Relaxed crystal structures

CuPS (Pnma), relaxed in r2SCANh:
{"group": "Pnma", "cell": {"a": 11.085, "b": 3.53, "c": 5.302}, "sites": [["Cu", "4c", 0.1592, 0.25, 0.0933], ["P", "4c", 0.0073, 0.25, 0.362], ["S", "4c", 0.3367, 0.25, 0.3105]]}

CuPtPSe2 (Cmc21), relaxed in r2SCAN:
{"group": "Cmc2_1", "cell": {"a": 3.806, "b": 16.399, "c": 5.934}, "sites": [["Cu", "4a", 0, 0.0491, 0], ["Pt", "4a", 0, 0.3136, 0.0148], ["P", "4a", 0, 0.2656, 0.3984], ["Se", "4a", 0, 0.0872, 0.6196], ["Se", "4a", 0, 0.3789, 0.629]]}

CuGePS (R3m), relaxed in r2SCAN:
{"group": "R3m", "cell": {"a": 3.747, "c": 18.463}, "sites": [["Cu", "3a", 0, 0, 0], ["Ge", "3a", 0, 0, 0.4928], ["P", "3a", 0, 0, 0.8798], ["S", "3a", 0, 0, 0.3731]]}

CuGePS (Pmn21), relaxed in r2SCAN:
{"group": "Pmn2_1", "cell": {"a": 3.722, "b": 6.505, "c": 6.184}, "sites": [["Ge", "2a", 0, 0.0934, 0], ["P", "2a", 0, 0.1008, 0.3842], ["Cu", "2a", 0, 0.4137, 0.5258], ["S", "2a", 0, 0.4189, 0.8956]]}

CuPtPS2 (Cmc21), relaxed in r2SCAN:
{"group": "Cmc2_1", "cell": {"a": 3.684, "b": 15.705, "c": 5.734}, "sites": [["Cu", "4a", 0, 0.0501, 0], ["Pt", "4a", 0, 0.3177, 0.017], ["P", "4a", 0, 0.2685, 0.4093], ["S", "4a", 0, 0.0846, 0.621], ["S", "4a", 0, 0.3784, 0.628]]}
